Relaxed surfaces of SmPtAs (P63/mmc)

Miller indices refer to the conventional cell with roughly a = 4.3 Å, c = 15.8 Å. A slab's termination, or an adsorbate's site, needn't be the most stable one. Unless it was free, the lattice is the bulk crystal's, which may come from another functional.

A (10-14) slab (12 As, 12 Pt and 12 Sm atoms), relaxed in r2SCAN:
36
Lattice="4.3008 0 0 0 21.6545 0 0 0 21.9184" pbc="T T F"
As 0 8.8 7.895
As 2.15 14.2 7.916
Pt 2.15 3.427 8.12
Pt 0 19.622 8.07
As 0 2.398 8.21
As 2.15 18.576 8.205
Sm 2.15 0.096 8.283
Sm 0 16.267 8.269
Sm 0 5.646 8.533
Sm 2.15 10.96 8.5
Pt 0 13.227 8.71
Pt 2.15 7.879 8.786
Pt 0 0.984 10.351
Pt 2.15 17.229 10.376
As 2.15 6.267 10.669
As 0 11.695 10.661
Sm 0 19.393 10.892
Sm 2.15 3.14 10.959
Sm 0 8.541 11.027
Sm 2.15 13.967 10.959
As 2.15 0.012 11.249
As 0 16.239 11.258
Pt 2.15 10.705 11.542
Pt 0 5.295 11.567
Pt 2.15 20.055 13.132
Pt 0 14.707 13.208
Sm 0 0.633 13.385
Sm 2.15 16.974 13.418
Sm 2.15 6.184 13.635
Sm 0 11.667 13.649
As 0 3.881 13.709
As 2.15 9.358 13.714
Pt 2.15 2.852 13.799
Pt 0 8.312 13.849
As 2.15 13.734 14.003
As 0 19.134 14.023

A (10-14) slab with H added as an adsorbate (24 As, 1 H, 24 Pt and 24 Sm atoms), relaxed in r2SCAN with the first 40 atoms held:
73
Lattice="8.6015 0 0 0 21.6545 0 0 0 21.9184" pbc="T T F"
As 0 8.8 6.645
As 4.301 8.8 6.645
As 2.15 14.2 6.666
As 6.451 14.2 6.666
Pt 0 19.622 6.82
Pt 4.301 19.622 6.82
Pt 2.15 3.427 6.87
Pt 6.451 3.427 6.87
Sm 2.15 0.096 7.033
Sm 6.451 0.096 7.033
As 0 2.398 6.96
As 4.301 2.398 6.96
Sm 0 16.267 7.019
Sm 4.301 16.267 7.019
As 2.15 18.576 6.955
As 6.451 18.576 6.955
Sm 0 5.646 7.283
Sm 4.301 5.646 7.283
Sm 2.15 10.96 7.25
Sm 6.451 10.96 7.25
Pt 2.15 7.879 7.536
Pt 6.451 7.879 7.536
Pt 0 13.227 7.46
Pt 4.301 13.227 7.46
Pt 0 0.984 9.101
Pt 4.301 0.984 9.101
Pt 2.15 17.229 9.126
Pt 6.451 17.229 9.126
As 2.15 6.267 9.419
As 6.451 6.267 9.419
As 0 11.695 9.411
As 4.301 11.695 9.411
Sm 0 19.393 9.642
Sm 4.301 19.393 9.642
Sm 2.15 3.14 9.709
Sm 6.451 3.14 9.709
Sm 2.15 13.967 9.709
Sm 6.451 13.967 9.709
Sm 0 8.541 9.777
Sm 4.301 8.541 9.777
As 2.15 -0.002 9.976
As 6.451 0.021 10.005
As 0 16.233 10
As 4.301 16.233 10
Pt 4.306 5.311 10.291
Pt 8.598 5.311 10.295
Pt 2.15 10.686 10.288
Pt 6.451 10.7 10.287
Pt 2.151 19.987 11.833
Pt 0.003 14.698 11.949
Pt 4.299 14.698 11.949
Pt 6.451 20.034 11.867
Sm 0.029 0.607 12.15
Sm 4.27 0.607 12.151
Sm 2.151 16.957 12.173
Sm 6.451 16.966 12.172
As 0.076 3.906 12.421
As 4.237 3.897 12.41
Sm 2.157 6.065 12.38
Sm 6.456 6.174 12.364
As 2.157 9.297 12.419
Sm 4.307 11.665 12.401
Sm 8.599 11.665 12.401
Pt 6.459 2.944 12.53
As 6.458 9.367 12.466
Pt 4.321 8.322 12.612
Pt 8.595 8.321 12.613
Pt 2.155 2.672 12.75
As 2.151 13.714 12.749
As 6.452 13.724 12.751
As 4.306 19.119 12.768
As 8.597 19.118 12.767
H 2.139 1.112 13.36

A (10-14) slab with H added as an adsorbate (24 As, 1 H, 24 Pt and 24 Sm atoms), relaxed in r2SCAN with the first 40 atoms held:
73
Lattice="8.6015 0 0 0 21.6545 0 0 0 21.9184" pbc="T T F"
As 0 8.8 6.645
As 4.301 8.8 6.645
As 2.15 14.2 6.666
As 6.451 14.2 6.666
Pt 0 19.622 6.82
Pt 4.301 19.622 6.82
Pt 2.15 3.427 6.87
Pt 6.451 3.427 6.87
Sm 2.15 0.096 7.033
Sm 6.451 0.096 7.033
As 0 2.398 6.96
As 4.301 2.398 6.96
Sm 0 16.267 7.019
Sm 4.301 16.267 7.019
As 2.15 18.576 6.955
As 6.451 18.576 6.955
Sm 0 5.646 7.283
Sm 4.301 5.646 7.283
Sm 2.15 10.96 7.25
Sm 6.451 10.96 7.25
Pt 2.15 7.879 7.536
Pt 6.451 7.879 7.536
Pt 0 13.227 7.46
Pt 4.301 13.227 7.46
Pt 0 0.984 9.101
Pt 4.301 0.984 9.101
Pt 2.15 17.229 9.126
Pt 6.451 17.229 9.126
As 2.15 6.267 9.419
As 6.451 6.267 9.419
As 0 11.695 9.411
As 4.301 11.695 9.411
Sm 0 19.393 9.642
Sm 4.301 19.393 9.642
Sm 2.15 3.14 9.709
Sm 6.451 3.14 9.709
Sm 2.15 13.967 9.709
Sm 6.451 13.967 9.709
Sm 0 8.541 9.777
Sm 4.301 8.541 9.777
As 2.149 0.006 9.984
As 6.453 0.006 9.984
As 0 16.236 10.004
As 4.301 16.236 10.002
Pt 0 5.246 10.268
Pt 4.301 5.271 10.281
Pt 2.157 10.722 10.251
Pt 6.444 10.722 10.251
Pt 2.154 20.047 11.87
Pt 6.448 20.047 11.87
Pt 0 14.703 11.961
Pt 4.301 14.707 11.952
Sm 0 0.58 12.133
Sm 4.301 0.616 12.115
Sm 2.147 16.966 12.175
Sm 6.455 16.966 12.175
As 0 3.753 12.314
Sm 2.157 6.188 12.403
Sm 6.444 6.188 12.403
As 2.099 9.38 12.393
As 6.503 9.38 12.393
Sm 0 11.597 12.387
Sm 4.301 11.682 12.411
As 4.301 3.913 12.462
Pt 2.178 2.849 12.567
Pt 6.423 2.849 12.567
Pt 4.301 8.36 12.579
As 2.148 13.727 12.749
As 6.454 13.727 12.749
Pt 0 8.172 12.815
As 0 19.123 12.773
As 4.301 19.125 12.773
H 0 6.7 13.59

A (10-14) slab with S added as an adsorbate (24 As, 24 Pt, 1 S and 24 Sm atoms), relaxed in r2SCAN with the first 40 atoms held:
73
Lattice="8.6015 0 0 0 21.6545 0 0 0 21.9184" pbc="T T F"
As 0 8.8 6.645
As 4.301 8.8 6.645
As 2.15 14.2 6.666
As 6.451 14.2 6.666
Pt 0 19.622 6.82
Pt 4.301 19.622 6.82
Pt 2.15 3.427 6.87
Pt 6.451 3.427 6.87
Sm 2.15 0.096 7.033
Sm 6.451 0.096 7.033
As 0 2.398 6.96
As 4.301 2.398 6.96
Sm 0 16.267 7.019
Sm 4.301 16.267 7.019
As 2.15 18.576 6.955
As 6.451 18.576 6.955
Sm 0 5.646 7.283
Sm 4.301 5.646 7.283
Sm 2.15 10.96 7.25
Sm 6.451 10.96 7.25
Pt 2.15 7.879 7.536
Pt 6.451 7.879 7.536
Pt 0 13.227 7.46
Pt 4.301 13.227 7.46
Pt 0 0.984 9.101
Pt 4.301 0.984 9.101
Pt 2.15 17.229 9.126
Pt 6.451 17.229 9.126
As 2.15 6.267 9.419
As 6.451 6.267 9.419
As 0 11.695 9.411
As 4.301 11.695 9.411
Sm 0 19.393 9.642
Sm 4.301 19.393 9.642
Sm 2.15 3.14 9.709
Sm 6.451 3.14 9.709
Sm 2.15 13.967 9.709
Sm 6.451 13.967 9.709
Sm 0 8.541 9.777
Sm 4.301 8.541 9.777
As 0.001 16.23 9.992
As 4.3 16.23 9.991
As 2.15 21.628 9.999
As 6.451 21.649 9.991
Pt 4.307 5.315 10.275
Pt 8.595 5.315 10.275
Pt 2.15 10.687 10.286
Pt 6.451 10.703 10.286
Pt 0.008 14.696 11.938
Pt 4.293 14.696 11.938
Pt 6.451 20.067 11.903
Pt 2.15 20.077 11.974
Sm 2.151 17.036 12.13
Sm 4.336 0.642 12.219
Sm 8.566 0.643 12.219
Sm 6.451 16.943 12.164
As 0.062 3.929 12.388
As 4.238 3.929 12.388
Sm 2.15 6.094 12.377
Sm 6.451 6.209 12.362
As 2.15 9.311 12.428
Sm 4.303 11.672 12.404
Sm 8.6 11.672 12.404
Pt 6.451 2.975 12.54
As 6.451 9.383 12.472
Pt 4.315 8.334 12.613
Pt 8.588 8.333 12.613
As 2.15 13.714 12.742
As 6.451 13.73 12.746
As 4.333 19.068 12.7
As 8.57 19.068 12.701
Pt 2.15 2.787 12.759
S 2.15 0.607 13.787

A (10-14) slab (24 As, 24 Pt and 24 Sm atoms), relaxed in HSE06+D4 with the first 40 atoms held:
72
Lattice="8.6015 0 0 0 21.6545 0 0 0 21.9184" pbc="T T F"
As 0 8.8 6.645
As 4.301 8.8 6.645
As 2.15 14.2 6.666
As 6.451 14.2 6.666
Pt 0 19.622 6.82
Pt 4.301 19.622 6.82
Pt 2.15 3.427 6.87
Pt 6.451 3.427 6.87
Sm 2.15 0.096 7.033
Sm 6.451 0.096 7.033
As 0 2.398 6.96
As 4.301 2.398 6.96
Sm 0 16.267 7.019
Sm 4.301 16.267 7.019
As 2.15 18.576 6.955
As 6.451 18.576 6.955
Sm 0 5.646 7.283
Sm 4.301 5.646 7.283
Sm 2.15 10.96 7.25
Sm 6.451 10.96 7.25
Pt 2.15 7.879 7.536
Pt 6.451 7.879 7.536
Pt 0 13.227 7.46
Pt 4.301 13.227 7.46
Pt 0 0.984 9.101
Pt 4.301 0.984 9.101
Pt 2.15 17.229 9.126
Pt 6.451 17.229 9.126
As 2.15 6.267 9.419
As 6.451 6.267 9.419
As 0 11.695 9.411
As 4.301 11.695 9.411
Sm 0 19.393 9.642
Sm 4.301 19.393 9.642
Sm 2.15 3.14 9.709
Sm 6.451 3.14 9.709
Sm 2.15 13.967 9.709
Sm 6.451 13.967 9.709
Sm 0 8.541 9.777
Sm 4.301 8.541 9.777
As 2.15 0.043 9.966
As 6.451 0.043 9.966
As 0 16.242 9.969
As 4.301 16.242 9.969
Pt 0 5.277 10.264
Pt 4.301 5.277 10.264
Pt 2.15 10.69 10.252
Pt 6.451 10.69 10.252
Pt 2.15 20.049 11.805
Pt 6.451 20.049 11.805
Pt 0 14.7 11.897
Pt 4.301 14.7 11.897
Sm 0 0.563 12.083
Sm 4.301 0.563 12.083
Sm 2.15 16.951 12.133
Sm 6.451 16.951 12.133
Sm 2.15 6.14 12.31
Sm 6.451 6.14 12.31
As 0 3.823 12.351
As 4.301 3.823 12.351
As 2.15 9.283 12.362
As 6.451 9.283 12.362
Sm 0 11.667 12.357
Sm 4.301 11.667 12.357
Pt 2.15 2.858 12.532
Pt 6.451 2.858 12.532
Pt 0 8.303 12.6
Pt 4.301 8.303 12.6
As 2.15 13.671 12.672
As 6.451 13.671 12.672
As 0 19.087 12.689
As 4.301 19.087 12.689

A (10-14) slab with H added as an adsorbate (24 As, 1 H, 24 Pt and 24 Sm atoms), relaxed in HSE06+D4 with the first 40 atoms held:
73
Lattice="8.6015 0 0 0 21.6545 0 0 0 21.9184" pbc="T T F"
As 0 8.8 6.645
As 4.301 8.8 6.645
As 2.15 14.2 6.666
As 6.451 14.2 6.666
Pt 0 19.622 6.82
Pt 4.301 19.622 6.82
Pt 2.15 3.427 6.87
Pt 6.451 3.427 6.87
Sm 2.15 0.096 7.033
Sm 6.451 0.096 7.033
As 0 2.398 6.96
As 4.301 2.398 6.96
Sm 0 16.267 7.019
Sm 4.301 16.267 7.019
As 2.15 18.576 6.955
As 6.451 18.576 6.955
Sm 0 5.646 7.283
Sm 4.301 5.646 7.283
Sm 2.15 10.96 7.25
Sm 6.451 10.96 7.25
Pt 2.15 7.879 7.536
Pt 6.451 7.879 7.536
Pt 0 13.227 7.46
Pt 4.301 13.227 7.46
Pt 0 0.984 9.101
Pt 4.301 0.984 9.101
Pt 2.15 17.229 9.126
Pt 6.451 17.229 9.126
As 2.15 6.267 9.419
As 6.451 6.267 9.419
As 0 11.695 9.411
As 4.301 11.695 9.411
Sm 0 19.393 9.642
Sm 4.301 19.393 9.642
Sm 2.15 3.14 9.709
Sm 6.451 3.14 9.709
Sm 2.15 13.967 9.709
Sm 6.451 13.967 9.709
Sm 0 8.541 9.777
Sm 4.301 8.541 9.777
As 2.15 0.017 9.937
As 6.451 0.054 9.987
As 0 16.235 9.963
As 4.301 16.235 9.963
Pt 6.451 10.696 10.245
Pt 4.306 5.303 10.251
Pt 8.597 5.303 10.251
Pt 2.15 10.671 10.251
Pt 2.15 19.977 11.75
Pt 6.451 20.02 11.792
Pt 0.004 14.689 11.888
Pt 4.297 14.689 11.887
Sm 0.047 0.546 12.106
Sm 4.253 0.546 12.106
Sm 2.15 16.937 12.134
Sm 6.451 16.945 12.131
As 0.07 3.862 12.324
As 4.231 3.862 12.324
Sm 2.15 5.997 12.329
Sm 6.451 6.15 12.308
As 2.15 9.207 12.298
As 6.451 9.334 12.376
Sm 4.309 11.663 12.365
Sm 8.593 11.663 12.365
Pt 6.451 2.959 12.5
Pt 4.322 8.312 12.611
Pt 8.58 8.312 12.611
Pt 2.15 2.655 12.684
As 2.15 13.66 12.675
As 6.451 13.674 12.674
As 4.303 19.071 12.684
As 8.599 19.071 12.684
H 2.15 1.082 13.267

A (10-14) slab with S added as an adsorbate (24 As, 24 Pt, 1 S and 24 Sm atoms), relaxed in HSE06+D4 with the first 40 atoms held:
73
Lattice="8.6015 0 0 0 21.6545 0 0 0 21.9184" pbc="T T F"
As 0 8.8 6.645
As 4.301 8.8 6.645
As 2.15 14.2 6.666
As 6.451 14.2 6.666
Pt 0 19.622 6.82
Pt 4.301 19.622 6.82
Pt 2.15 3.427 6.87
Pt 6.451 3.427 6.87
Sm 2.15 0.096 7.033
Sm 6.451 0.096 7.033
As 0 2.398 6.96
As 4.301 2.398 6.96
Sm 0 16.267 7.019
Sm 4.301 16.267 7.019
As 2.15 18.576 6.955
As 6.451 18.576 6.955
Sm 0 5.646 7.283
Sm 4.301 5.646 7.283
Sm 2.15 10.96 7.25
Sm 6.451 10.96 7.25
Pt 2.15 7.879 7.536
Pt 6.451 7.879 7.536
Pt 0 13.227 7.46
Pt 4.301 13.227 7.46
Pt 0 0.984 9.101
Pt 4.301 0.984 9.101
Pt 2.15 17.229 9.126
Pt 6.451 17.229 9.126
As 2.15 6.267 9.419
As 6.451 6.267 9.419
As 0 11.695 9.411
As 4.301 11.695 9.411
Sm 0 19.393 9.642
Sm 4.301 19.393 9.642
Sm 2.15 3.14 9.709
Sm 6.451 3.14 9.709
Sm 2.15 13.967 9.709
Sm 6.451 13.967 9.709
Sm 0 8.541 9.777
Sm 4.301 8.541 9.777
As 2.15 21.645 9.945
As 6.451 0.033 9.967
As 0 16.233 9.962
As 4.301 16.233 9.962
Pt 4.308 5.314 10.242
Pt 8.595 5.314 10.242
Pt 2.15 10.677 10.254
Pt 6.451 10.698 10.251
Pt 6.451 20.042 11.808
Pt 0.005 14.677 11.877
Pt 4.295 14.677 11.877
Pt 2.15 20.049 11.853
Sm 6.451 16.932 12.144
Sm 2.15 17.011 12.105
Sm 4.309 0.553 12.17
Sm 8.593 0.553 12.17
As 0.063 3.874 12.291
As 4.238 3.874 12.291
Sm 2.15 6.022 12.328
Sm 6.451 6.169 12.314
As 2.15 9.222 12.308
As 6.451 9.334 12.378
Sm 4.305 11.66 12.369
Sm 8.597 11.66 12.369
Pt 6.451 2.98 12.519
Pt 4.319 8.315 12.61
Pt 8.583 8.315 12.61
As 4.33 19.009 12.621
As 8.572 19.009 12.621
Pt 2.15 2.752 12.693
As 2.15 13.658 12.665
As 6.451 13.675 12.671
S 2.15 0.576 13.725
